Relaxed structures: Fm-3m Cu(110) on R-3m LaCuO2(01-12)

10 cells of Cu(110) on 4 of LaCuO2(01-12), with [1-14] along [2-1-10]; the film is strained by +3.3% and −0.3% in the plane and −0.9% along its normal. The learned potential PET-MAD placed the film on the substrate, for up to three pairs of terminations. DFT then relaxed up to 6 Å on each side of the interface, with the rest of the substrate held and the rest of the film rigid, and the same atoms of each slab alone.

The interface (Cu124La24O48), relaxed in r2SCAN+rVV10:
196
Lattice="-7.6638 0 0 -3.8319 -12.1079 0 0 0 43.2" pbc="T T F"
O -7.66 -7.459 7.044
O -3.828 -7.459 7.044
O -7.66 -1.405 7.044
O -3.828 -1.405 7.044
La -9.576 -6.258 7.528
La -5.744 -6.258 7.528
La -5.744 -0.204 7.528
La -1.912 -0.204 7.528
Cu -7.657 -9.144 7.619
Cu -3.825 -9.144 7.619
Cu -7.657 -3.09 7.619
Cu -3.825 -3.09 7.619
O -7.659 -10.866 8.123
O -3.827 -10.866 8.123
O -7.659 -4.812 8.123
O -3.827 -4.812 8.123
O -9.575 -6.251 9.877
O -5.743 -6.251 9.877
O -5.743 -0.198 9.877
O -1.911 -0.198 9.877
La -7.663 -10.926 10.521
La -3.832 -10.926 10.521
Cu -9.576 -7.923 10.547
Cu -5.744 -7.923 10.547
La -7.663 -4.872 10.521
La -3.832 -4.872 10.521
Cu -5.744 -1.869 10.547
Cu -1.912 -1.869 10.547
O -9.579 -9.6 11.192
O -5.747 -9.6 11.192
O -5.747 -3.546 11.192
O -1.915 -3.546 11.192
O -7.664 -11.044 12.955
O -3.832 -11.044 12.955
O -7.664 -4.99 12.955
O -3.832 -4.99 12.955
La -9.58 -9.692 13.613
La -5.748 -9.692 13.613
Cu -7.664 -6.665 13.613
Cu -3.832 -6.665 13.613
La -5.748 -3.638 13.613
La -1.916 -3.638 13.613
Cu -7.664 -0.611 13.613
Cu -3.832 -0.611 13.613
O -7.664 -8.34 14.27
O -3.832 -8.34 14.27
O -7.664 -2.286 14.27
O -3.832 -2.286 14.27
O -9.58 -9.832 16.044
O -5.748 -9.832 16.044
O -5.748 -3.777 16.044
O -1.916 -3.777 16.044
Cu -9.58 -11.506 16.702
Cu -5.748 -11.506 16.702
La -7.664 -8.479 16.702
La -3.832 -8.479 16.702
Cu -5.748 -5.452 16.702
Cu -1.916 -5.452 16.702
La -7.664 -2.425 16.702
La -3.832 -2.425 16.702
O -9.58 -7.127 17.359
O -5.748 -7.127 17.359
O -5.748 -1.073 17.359
O -1.916 -1.073 17.359
O -7.555 -8.633 19.118
O -3.698 -8.649 19.127
O -7.791 -2.577 19.133
O -3.937 -2.567 19.126
Cu -7.708 -10.314 19.669
Cu -3.841 -10.326 19.695
Cu -7.628 -4.255 19.723
Cu -3.812 -4.254 19.688
La -5.608 -7.362 19.84
La -9.434 -7.314 19.815
La -5.884 -1.242 19.792
La -2.059 -1.221 19.787
O -3.677 -5.921 20.316
O -4.004 -11.96 20.383
O -7.851 -11.943 20.358
O -7.473 -5.916 20.37
O -9.317 -7.27 22.218
O -5.473 -7.303 22.241
O -5.984 -1.157 22.184
O -2.256 -1.078 22.222
La -7.322 -5.859 22.739
La -3.519 -5.803 22.673
La -4.177 -11.816 22.769
La -7.985 -11.74 22.754
Cu -5.685 -2.786 22.867
Cu -1.944 -2.701 22.903
O -6.064 -10.425 23.245
O -5.397 -4.506 23.312
O -1.565 -4.422 23.26
O -9.983 -10.789 23.713
Cu -5.362 -8.59 23.782
Cu -9.437 -7.932 24.013
Cu -3.195 -9.637 25.088
Cu -1.334 -3.76 25.121
Cu -6.438 -10.781 25.156
Cu -4.869 -4.707 25.208
Cu -2.036 -1.292 25.195
Cu -10.018 -12.011 25.282
Cu -7.371 -8.415 25.271
Cu -3.942 -7.259 25.282
Cu -5.459 -2.26 25.255
Cu -8.29 -6.15 25.439
Cu -7.603 -1.808 26.308
Cu -4.053 -0.519 26.331
Cu -4.49 -11.534 26.393
Cu -8.655 -10.241 26.387
Cu -5.236 -9.03 26.369
Cu -9.547 -7.922 26.441
Cu -6.056 -6.613 26.371
Cu -2.73 -5.432 26.412
Cu -6.916 -4.217 26.403
Cu -3.401 -2.999 26.367
Cu -6.596 -10.86 27.614
Cu -3.182 -9.713 27.629
Cu -4.76 -4.806 27.632
Cu -1.303 -3.606 27.591
Cu -5.491 -2.399 27.642
Cu -2.026 -1.195 27.64
Cu -7.373 -8.441 27.693
Cu -3.961 -7.239 27.72
Cu -6.221 -0.003 27.66
Cu -8.183 -6.013 27.767
Cu -4.521 -11.489 28.893
Cu -8.733 -10.272 28.883
Cu -5.279 -9.064 28.892
Cu -9.513 -7.86 28.91
Cu -6.058 -6.634 28.907
Cu -2.628 -5.419 28.909
Cu -6.831 -4.198 28.906
Cu -3.381 -2.998 28.884
Cu -7.595 -1.799 28.878
Cu -4.126 -0.582 28.88
Cu -10.079 -12.089 30.127
Cu -6.632 -10.873 30.114
Cu -3.181 -9.673 30.128
Cu -7.397 -8.456 30.145
Cu -4.721 -4.817 30.122
Cu -1.273 -3.608 30.107
Cu -5.481 -2.388 30.122
Cu -2.033 -1.19 30.122
Cu -3.953 -7.245 30.16
Cu -8.168 -6.027 30.17
Cu -4.526 -11.481 31.384
Cu -8.741 -10.27 31.384
Cu -5.292 -9.059 31.384
Cu -9.507 -7.848 31.384
Cu -6.059 -6.637 31.384
Cu -2.61 -5.427 31.384
Cu -6.825 -4.216 31.384
Cu -3.376 -3.005 31.384
Cu -7.591 -1.794 31.384
Cu -4.143 -0.584 31.384
Cu -10.082 -12.086 32.61
Cu -6.634 -10.875 32.61
Cu -3.185 -9.665 32.61
Cu -7.4 -8.454 32.61
Cu -3.951 -7.243 32.61
Cu -8.166 -6.032 32.61
Cu -4.718 -4.821 32.61
Cu -1.269 -3.611 32.61
Cu -5.484 -2.4 32.61
Cu -2.035 -1.189 32.61
Cu -4.526 -11.48 33.828
Cu -8.741 -10.269 33.828
Cu -5.293 -9.058 33.828
Cu -9.508 -7.848 33.828
Cu -6.059 -6.637 33.828
Cu -2.61 -5.426 33.828
Cu -6.825 -4.215 33.828
Cu -3.377 -3.005 33.828
Cu -7.592 -1.794 33.828
Cu -4.143 -0.583 33.828
Cu -10.084 -12.09 35.124
Cu -6.635 -10.879 35.124
Cu -3.187 -9.668 35.124
Cu -7.402 -8.457 35.124
Cu -3.953 -7.247 35.124
Cu -8.168 -6.036 35.124
Cu -4.719 -4.825 35.124
Cu -1.271 -3.614 35.124
Cu -5.486 -2.404 35.124
Cu -2.037 -1.193 35.124
Cu -4.528 -11.486 36.229
Cu -8.743 -10.275 36.229
Cu -5.295 -9.064 36.229
Cu -9.51 -7.854 36.229
Cu -6.061 -6.643 36.229
Cu -2.612 -5.432 36.229
Cu -6.827 -4.221 36.229
Cu -3.379 -3.01 36.229
Cu -7.594 -1.8 36.229
Cu -4.145 -0.589 36.229

The strained slab of Fm-3m Cu(110) alone (Cu100), relaxed in r2SCAN+rVV10:
100
Lattice="-7.6638 0 0 -3.8319 -12.1079 0 0 0 24" pbc="T T F"
Cu -10.077 -12.085 6.497
Cu -6.628 -10.875 6.497
Cu -3.18 -9.664 6.497
Cu -7.395 -8.453 6.497
Cu -3.946 -7.242 6.497
Cu -8.161 -6.031 6.497
Cu -4.713 -4.821 6.497
Cu -1.264 -3.61 6.497
Cu -5.479 -2.399 6.497
Cu -2.03 -1.188 6.497
Cu -4.521 -11.48 7.598
Cu -8.736 -10.269 7.598
Cu -5.287 -9.058 7.598
Cu -9.502 -7.847 7.598
Cu -6.054 -6.637 7.598
Cu -2.605 -5.426 7.598
Cu -6.82 -4.215 7.598
Cu -3.371 -3.004 7.598
Cu -7.586 -1.794 7.598
Cu -4.138 -0.583 7.598
Cu -10.077 -12.085 8.904
Cu -6.628 -10.874 8.904
Cu -3.179 -9.663 8.904
Cu -7.394 -8.452 8.904
Cu -3.946 -7.242 8.904
Cu -8.161 -6.031 8.904
Cu -4.712 -4.82 8.904
Cu -1.263 -3.609 8.904
Cu -5.479 -2.398 8.904
Cu -2.03 -1.188 8.904
Cu -4.52 -11.479 10.127
Cu -8.735 -10.268 10.127
Cu -5.287 -9.058 10.127
Cu -9.502 -7.847 10.127
Cu -6.053 -6.636 10.127
Cu -2.604 -5.425 10.127
Cu -6.819 -4.214 10.127
Cu -3.371 -3.004 10.127
Cu -7.586 -1.793 10.127
Cu -4.137 -0.582 10.127
Cu -10.077 -12.085 11.372
Cu -6.628 -10.874 11.372
Cu -3.179 -9.663 11.372
Cu -7.394 -8.452 11.372
Cu -3.946 -7.241 11.372
Cu -8.161 -6.031 11.372
Cu -4.712 -4.82 11.372
Cu -1.263 -3.609 11.372
Cu -5.478 -2.398 11.372
Cu -2.03 -1.187 11.372
Cu -4.52 -11.479 12.617
Cu -8.735 -10.268 12.617
Cu -5.287 -9.057 12.617
Cu -9.502 -7.847 12.617
Cu -6.053 -6.636 12.617
Cu -2.604 -5.425 12.617
Cu -6.819 -4.214 12.617
Cu -3.371 -3.004 12.617
Cu -7.586 -1.793 12.617
Cu -4.137 -0.582 12.617
Cu -10.077 -12.085 13.844
Cu -6.628 -10.874 13.844
Cu -3.179 -9.663 13.844
Cu -7.394 -8.452 13.844
Cu -3.946 -7.241 13.844
Cu -8.161 -6.031 13.844
Cu -4.712 -4.82 13.844
Cu -1.263 -3.609 13.844
Cu -5.478 -2.398 13.844
Cu -2.03 -1.188 13.844
Cu -4.52 -11.479 15.062
Cu -8.736 -10.268 15.062
Cu -5.287 -9.057 15.062
Cu -9.502 -7.846 15.062
Cu -6.053 -6.635 15.062
Cu -2.605 -5.425 15.062
Cu -6.82 -4.214 15.062
Cu -3.371 -3.003 15.062
Cu -7.586 -1.792 15.062
Cu -4.137 -0.581 15.062
Cu -10.078 -12.088 16.358
Cu -6.63 -10.878 16.358
Cu -3.181 -9.667 16.358
Cu -7.396 -8.456 16.358
Cu -3.947 -7.245 16.358
Cu -8.162 -6.034 16.358
Cu -4.714 -4.824 16.358
Cu -1.265 -3.613 16.358
Cu -5.48 -2.402 16.358
Cu -2.031 -1.191 16.358
Cu -4.523 -11.484 17.462
Cu -8.738 -10.274 17.462
Cu -5.289 -9.063 17.462
Cu -9.504 -7.852 17.462
Cu -6.055 -6.641 17.462
Cu -2.607 -5.431 17.462
Cu -6.822 -4.22 17.462
Cu -3.373 -3.009 17.462
Cu -7.588 -1.798 17.462
Cu -4.139 -0.587 17.462
